Relaxed surfaces of GaFe8 (P-3m1)

Miller indices refer to the conventional cell with roughly a = 4.1 Å, c = 7.5 Å. A slab's termination, or an adsorbate's site, needn't be the most stable one. Unless it was free, the lattice is the bulk crystal's, which may come from another functional.

A (0001) slab (32 Fe and 4 Ga atoms, net moment 83.7 μB), relaxed in r2SCAN:
36
Lattice="4.0516 0 0 0 7.0176 0 0 0 29.145" pbc="T T F"
Ga 0 7.002 7.237
Fe 2.026 5.709 7.898
Fe 0 2.444 8.024
Fe 2.026 1.079 8.679
Fe 0 4.768 8.813
Fe 2.026 3.48 9.405
Fe 0 0.023 9.661
Fe 0 2.358 10.42
Fe 2.026 5.831 10.435
Fe 2.026 1.179 11.23
Fe 0 4.678 11.245
Fe 2.026 3.507 12.027
Fe 0 0.004 12.076
Fe 0 2.346 12.933
Fe 2.026 5.846 12.942
Fe 2.026 1.169 13.673
Fe 0 4.682 13.673
Ga 0 0 14.588
Ga 2.026 3.509 14.557
Fe 0 2.339 15.472
Fe 2.026 5.845 15.472
Fe 2.026 1.162 16.212
Fe 0 4.681 16.203
Fe 0 0.001 17.118
Fe 2.026 3.505 17.069
Fe 0 2.33 17.915
Fe 2.026 5.848 17.9
Fe 2.026 1.151 18.725
Fe 0 4.696 18.71
Fe 2.026 3.486 19.484
Fe 0 0.029 19.74
Fe 2.026 5.758 20.332
Fe 0 2.43 20.466
Fe 2.026 1.065 21.121
Fe 0 4.818 21.247
Ga 2.026 3.524 21.908

A (0001) slab (16 Fe and 2 Ga atoms, net moment 41.8 μB), relaxed in r2SCAN with the first 6 atoms held:
18
Lattice="4.0516 0 0 -2.0258 3.5088 0 0 0 28.2423" pbc="T T F"
Fe 0 0 12.06
Fe 0 2.339 12.941
Fe 2.026 1.17 13.67
Ga 0 0 14.573
Fe 0 2.339 15.475
Fe 2.026 1.17 16.204
Ga 0 0 7.183
Fe 0 2.339 7.905
Fe 2.026 1.17 8.642
Fe 0 0 9.633
Fe 0 2.339 10.415
Fe 2.026 1.17 11.224
Fe 0 0 17.105
Fe 0 2.339 17.903
Fe 2.026 1.17 18.708
Fe 0 0 19.685
Fe 0 2.339 20.322
Fe 2.026 1.17 21.073

A (10-12) slab (40 Fe and 5 Ga atoms, net moment 106.7 μB), relaxed in r2SCAN:
45
Lattice="4.0516 0 0 0 10.273 0 0 0 26.5735" pbc="T T F"
Fe 2.026 0.059 7.095
Fe 0 1.8 7.407
Fe 2.026 3.794 7.648
Fe 0 5.971 7.928
Ga 2.026 7.914 8.091
Fe 0 9.841 8.406
Fe 2.026 1.675 8.77
Fe 0 3.682 8.963
Fe 2.026 5.679 9.2
Fe 0 7.718 9.615
Fe 2.026 9.711 9.88
Fe 0 1.444 10.158
Fe 2.026 3.52 10.459
Ga 0 5.484 10.724
Fe 2.026 7.479 10.984
Fe 0 9.524 11.301
Fe 2.026 1.247 11.566
Fe 0 3.233 11.808
Fe 2.026 5.345 12.194
Fe 0 7.318 12.441
Fe 2.026 9.308 12.701
Fe 0 1.09 13.021
Ga 2.026 3.082 13.287
Fe 0 5.075 13.553
Fe 2.026 7.13 13.873
Fe 0 9.12 14.133
Fe 2.026 0.819 14.379
Fe 0 2.931 14.766
Fe 2.026 4.918 15.007
Fe 0 6.913 15.273
Fe 2.026 8.959 15.59
Ga 0 0.681 15.85
Fe 2.026 2.645 16.114
Fe 0 4.721 16.416
Fe 2.026 6.727 16.694
Fe 0 8.72 16.959
Fe 2.026 0.485 17.373
Fe 0 2.482 17.61
Fe 2.026 4.49 17.804
Fe 0 6.596 18.168
Ga 2.026 8.524 18.482
Fe 0 0.194 18.646
Fe 2.026 2.371 18.926
Fe 0 4.365 19.167
Fe 2.026 6.106 19.478

A (11-20) slab (48 Fe and 6 Ga atoms, net moment 126.7 μB), relaxed in r2SCAN:
54
Lattice="7.0176 0 0 0 7.5025 0 0 0 24.269" pbc="T T F"
Ga 0 0 6.929
Fe 2.346 0.939 7.06
Fe 4.71 1.595 7.105
Fe 0.029 2.527 7.133
Fe 2.312 3.413 7.125
Fe 4.706 4.09 7.125
Fe 6.989 4.976 7.133
Fe 2.308 5.907 7.105
Fe 4.671 6.563 7.06
Ga 3.509 0 9.122
Fe 5.862 0.883 9.072
Fe 1.186 1.638 9.1
Fe 3.517 2.503 9.075
Fe 5.855 3.347 9.119
Fe 1.163 4.156 9.119
Fe 3.5 4.999 9.075
Fe 5.832 5.864 9.1
Fe 1.156 6.619 9.072
Ga 0 0 11.111
Fe 2.337 0.904 11.131
Fe 4.682 1.628 11.116
Fe 0.006 2.51 11.137
Fe 2.343 3.356 11.126
Fe 4.674 4.147 11.126
Fe 7.012 4.992 11.137
Fe 2.335 5.875 11.116
Fe 4.68 6.599 11.131
Fe 5.846 0.904 13.138
Fe 3.515 2.51 13.132
Fe 5.852 3.356 13.143
Fe 1.165 4.147 13.143
Fe 3.503 4.992 13.132
Fe 1.171 6.599 13.138
Ga 3.509 0 13.158
Fe 1.174 1.628 13.153
Fe 5.844 5.875 13.153
Ga 0 0 15.147
Fe 2.353 0.883 15.197
Fe 4.694 1.638 15.169
Fe 0.009 2.503 15.194
Fe 2.346 3.347 15.15
Fe 4.672 4.156 15.15
Fe 7.009 4.999 15.194
Fe 2.323 5.864 15.169
Fe 4.665 6.619 15.197
Fe 3.537 2.527 17.136
Fe 5.821 3.413 17.144
Fe 1.197 4.09 17.144
Fe 3.48 4.976 17.136
Fe 5.855 0.939 17.209
Fe 1.201 1.595 17.164
Fe 5.817 5.907 17.164
Fe 1.162 6.563 17.209
Ga 3.509 0 17.34

A (01-13) slab (48 Fe and 6 Ga atoms, net moment 126.5 μB), relaxed in r2SCAN:
54
Lattice="4.0516 0 0 -2.0258 12.9264 0 0 0 24.435" pbc="T T F"
Ga 2.026 12.897 6.991
Fe 2.026 1.405 7.111
Fe 2.026 4.316 7.095
Fe 0 5.756 7.144
Fe 0 2.825 7.206
Fe 2.026 7.157 7.186
Fe 0 8.658 7.174
Fe 2.026 10.059 7.154
Fe 0 11.429 7.223
Fe 2.026 0.005 9.142
Fe 0 4.314 9.084
Fe 0 7.19 9.142
Fe 0 1.371 9.189
Ga 2.026 2.852 9.183
Fe 2.026 5.704 9.174
Fe 2.026 8.62 9.167
Fe 0 10.032 9.206
Fe 2.026 11.481 9.171
Fe 2.026 7.194 11.15
Fe 2.026 1.388 11.211
Fe 0 2.857 11.162
Ga 0 5.715 11.177
Fe 0 8.57 11.242
Fe 2.026 10.037 11.205
Fe 0 11.475 11.199
Fe 2.026 12.878 11.215
Fe 2.026 4.243 11.253
Fe 0 1.408 13.22
Fe 2.026 2.811 13.236
Fe 0 4.25 13.23
Fe 2.026 5.716 13.193
Fe 0 10.044 13.182
Fe 0 12.899 13.224
Fe 0 7.092 13.285
Ga 2.026 8.572 13.258
Fe 2.026 11.429 13.273
Fe 2.026 4.255 15.229
Fe 2.026 12.916 15.246
Fe 2.026 1.355 15.293
Fe 0 2.805 15.264
Fe 0 5.666 15.268
Fe 2.026 7.097 15.293
Fe 0 8.583 15.261
Ga 0 11.435 15.252
Fe 2.026 9.972 15.351
Fe 2.026 2.858 17.212
Fe 0 7.129 17.249
Fe 2.026 11.461 17.229
Fe 0 4.228 17.281
Fe 2.026 5.629 17.261
Fe 2.026 8.53 17.291
Fe 0 9.97 17.34
Fe 0 12.881 17.324
Ga 0 1.389 17.444

A (01-12) slab (40 Fe and 5 Ga atoms, net moment 106.3 μB), relaxed in r2SCAN:
45
Lattice="4.0516 0 0 0 10.273 0 0 0 26.6362" pbc="T T F"
Fe 0 4.577 7.269
Fe 2.026 6.166 7.368
Fe 0 7.468 7.682
Fe 2.026 8.816 8.002
Ga 0 0.028 8.075
Fe 2.026 1.433 8.384
Fe 0 2.736 8.867
Fe 2.026 4.184 8.902
Fe 0 5.631 9.331
Fe 2.026 7.027 9.648
Fe 0 8.462 9.924
Fe 2.026 9.906 10.16
Fe 0 0.934 10.52
Ga 2.026 2.411 10.751
Fe 0 3.845 10.997
Fe 2.026 5.179 11.339
Fe 0 6.631 11.605
Fe 2.026 8.05 11.886
Fe 0 9.417 12.196
Fe 2.026 0.56 12.471
Fe 0 2.006 12.729
Fe 2.026 3.343 13.092
Ga 0 4.794 13.318
Fe 2.026 6.244 13.544
Fe 0 7.582 13.907
Fe 2.026 9.027 14.166
Fe 0 0.171 14.44
Fe 2.026 1.538 14.751
Fe 0 2.956 15.031
Fe 2.026 4.409 15.298
Fe 0 5.742 15.639
Ga 2.026 7.176 15.885
Fe 0 8.654 16.116
Fe 2.026 9.955 16.477
Fe 0 1.126 16.712
Fe 2.026 2.561 16.989
Fe 0 3.956 17.305
Fe 2.026 5.403 17.734
Fe 0 6.851 17.769
Fe 2.026 8.155 18.253
Fe 2.026 0.772 18.634
Ga 0 9.559 18.561
Fe 0 2.119 18.954
Fe 2.026 3.421 19.268
Fe 0 5.011 19.367

A (10-13) slab (48 Fe and 6 Ga atoms, net moment 128.6 μB), relaxed in r2SCAN with the first 24 atoms held:
54
Lattice="4.0516 0 0 2.0258 12.9264 0 0 0 26.9722" pbc="T T F"
Fe 2.026 2.455 11.116
Fe 4.052 6.783 11.143
Fe 2.026 11.065 11.106
Fe 2.026 0.039 11.756
Ga 4.052 4.354 11.766
Fe 2.026 8.67 11.775
Fe 4.052 1.926 12.388
Fe 2.026 6.254 12.415
Fe 4.052 10.57 12.426
Fe 4.052 8.208 13.142
Fe 2.026 3.926 13.18
Fe 2.026 12.524 13.152
Ga 2.026 1.497 13.802
Fe 4.052 5.813 13.812
Fe 2.026 10.108 13.793
Fe 4.052 11.995 14.425
Fe 4.052 3.396 14.452
Fe 2.026 7.713 14.462
Fe 4.052 1.069 15.216
Fe 2.026 5.351 15.179
Fe 4.052 9.667 15.189
Fe 2.026 2.955 15.848
Fe 4.052 7.251 15.829
Ga 2.026 11.566 15.839
Fe 4.052 12.793 7.099
Ga 4.052 10.312 7.652
Fe 4.052 1.45 7.777
Fe 2.026 11.994 8.329
Fe 2.026 3.327 8.415
Fe 4.052 7.952 8.411
Fe 2.026 9.581 9.002
Fe 2.026 1.028 9.106
Fe 4.052 5.343 9.121
Ga 2.026 7.131 9.617
Fe 4.052 2.922 9.703
Fe 4.052 11.565 9.776
Fe 2.026 4.784 10.339
Fe 4.052 0.511 10.417
Fe 4.052 9.154 10.417
Fe 2.026 0.523 16.49
Fe 4.052 4.842 16.497
Fe 2.026 9.149 16.479
Fe 4.052 2.466 17.192
Fe 2.026 6.847 17.244
Fe 4.052 11.068 17.275
Fe 4.052 0.047 17.901
Fe 2.026 4.465 17.905
Ga 4.052 8.662 17.941
Fe 4.052 6.123 18.489
Fe 2.026 10.505 18.479
Fe 2.026 2.032 18.57
Fe 4.052 3.745 19.205
Fe 4.052 12.555 19.159
Fe 4.052 1.317 19.81

A (20-23) slab (64 Fe and 8 Ga atoms, net moment 172 μB), relaxed in r2SCAN with the first 27 atoms held:
72
Lattice="4.0516 0 0 2.0258 18.3291 0 0 0 25.6564" pbc="T T F"
Fe 4.052 0.055 11.385
Fe 2.026 2.044 11.352
Fe 4.052 4.194 11.432
Fe 2.026 6.184 11.399
Fe 4.052 8.192 11.379
Fe 2.026 10.277 11.413
Ga 4.052 12.284 11.392
Fe 2.026 14.291 11.371
Fe 4.052 16.376 11.405
Fe 2.026 0.105 12.849
Ga 4.052 2.112 12.828
Fe 2.026 4.119 12.808
Fe 4.052 6.204 12.842
Fe 2.026 8.212 12.822
Fe 4.052 10.201 12.789
Fe 4.052 14.341 12.835
Fe 2.026 16.349 12.815
Fe 2.026 12.351 12.868
Fe 4.052 0.029 14.225
Fe 4.052 12.276 14.244
Fe 2.026 2.179 14.304
Fe 4.052 4.168 14.271
Fe 2.026 6.177 14.251
Fe 4.052 8.261 14.285
Ga 2.026 10.269 14.264
Fe 2.026 14.361 14.278
Fe 4.052 16.369 14.258
Ga 4.051 6.034 7.11
Fe 2.026 16.565 7.124
Fe 4.052 1.998 7.155
Fe 2.026 4.209 7.171
Fe 4.052 18.321 7.188
Fe 2.026 2.078 8.488
Fe 4.052 4.043 8.469
Fe 2.026 6.316 8.482
Fe 4.052 8.168 8.53
Ga 2.026 14.306 8.454
Fe 4.052 16.266 8.492
Fe 4.052 0.069 8.561
Fe 2.025 10.137 8.577
Fe 4.052 12.348 8.565
Fe 4.052 6.149 9.937
Fe 4.051 10.23 9.906
Fe 2.026 12.241 9.86
Fe 2.026 0.041 9.966
Fe 4.051 2.126 9.987
Ga 2.026 4.154 9.95
Fe 2.026 8.217 9.981
Fe 4.051 14.335 9.983
Fe 2.026 16.343 9.97
Ga 2.025 0.09 15.701
Fe 4.052 2.077 15.674
Fe 2.026 4.185 15.687
Fe 4.052 6.201 15.686
Fe 2.026 8.212 15.674
Fe 4.052 14.359 15.709
Fe 2.026 16.407 15.731
Fe 4.051 10.303 15.797
Fe 2.026 12.316 15.756
Fe 2.026 2.143 17.148
Fe 4.052 4.136 17.094
Fe 2.025 10.182 17.095
Fe 4.052 12.395 17.073
Fe 2.026 14.391 17.088
Fe 4.051 0.051 17.222
Fe 2.026 6.277 17.166
Ga 4.052 8.232 17.203
Fe 4.051 16.328 17.184
Fe 2.025 0.196 18.515
Fe 4.052 2.174 18.487
Fe 2.026 4.202 18.471
Fe 4.052 5.966 18.531

A (10-16) slab (72 Fe and 9 Ga atoms, net moment 193.1 μB), relaxed in r2SCAN with the first 27 atoms held:
81
Lattice="4.0516 0 0 0 22.3496 0 0 0 25.9862" pbc="T T F"
Fe 0 0.012 11.75
Ga 0 2.519 11.815
Fe 0 7.473 11.781
Fe 0 9.972 11.826
Fe 0 12.459 11.837
Fe 0 14.927 11.793
Fe 0 17.414 11.804
Fe 0 19.914 11.849
Fe 0 5.025 11.88
Fe 2.026 19.056 12.928
Fe 2.026 4.168 12.959
Fe 2.026 6.667 13.004
Fe 2.026 9.154 13.015
Fe 2.026 11.622 12.971
Fe 2.026 14.109 12.982
Fe 2.026 16.608 13.027
Ga 2.026 21.563 12.993
Fe 2.026 1.72 13.058
Fe 0 0.863 14.137
Fe 0 8.317 14.149
Fe 0 15.751 14.106
Fe 0 3.362 14.182
Fe 0 5.849 14.193
Fe 0 10.804 14.16
Fe 0 13.303 14.205
Ga 0 18.258 14.171
Fe 0 20.764 14.236
Fe 0 20.897 7.178
Fe 0 1.05 7.251
Fe 0 18.398 7.266
Fe 2.026 19.856 8.237
Fe 2.026 0.013 8.252
Fe 2.026 2.479 8.343
Fe 2.026 17.437 8.334
Fe 2.026 14.95 8.442
Fe 0 16.586 9.359
Fe 0 1.693 9.453
Fe 0 4.176 9.543
Fe 0 6.827 9.534
Ga 0 9.295 9.462
Fe 0 11.787 9.525
Fe 0 19.092 9.502
Fe 0 21.556 9.461
Fe 0 14.186 9.561
Ga 2.026 5.75 10.506
Fe 2.026 13.22 10.515
Fe 2.026 3.306 10.579
Fe 2.026 8.26 10.561
Fe 2.026 10.739 10.596
Fe 2.026 18.239 10.645
Fe 2.026 20.714 10.615
Fe 2.026 0.858 10.673
Fe 2.026 15.774 10.662
Fe 2.026 5.013 15.341
Fe 2.026 7.467 15.299
Fe 2.026 19.92 15.315
Fe 2.026 0.065 15.372
Fe 2.026 2.542 15.353
Fe 2.026 12.51 15.379
Fe 2.026 17.468 15.397
Fe 2.026 9.993 15.453
Ga 2.026 15.029 15.494
Fe 0 13.95 16.442
Fe 0 1.692 16.494
Fe 0 4.173 16.467
Fe 0 9.087 16.485
Ga 0 11.52 16.549
Fe 0 16.612 16.452
Fe 0 19.085 16.526
Fe 0 21.578 16.521
Fe 0 6.666 16.623
Ga 2.026 8.302 17.606
Fe 2.026 18.301 17.636
Fe 2.026 3.417 17.735
Fe 2.026 20.773 17.737
Fe 2.026 0.937 17.754
Fe 2.026 5.846 17.77
Fe 0 19.716 18.723
Fe 0 2.349 18.776
Ga 0 4.87 18.805
Fe 0 22.231 18.81
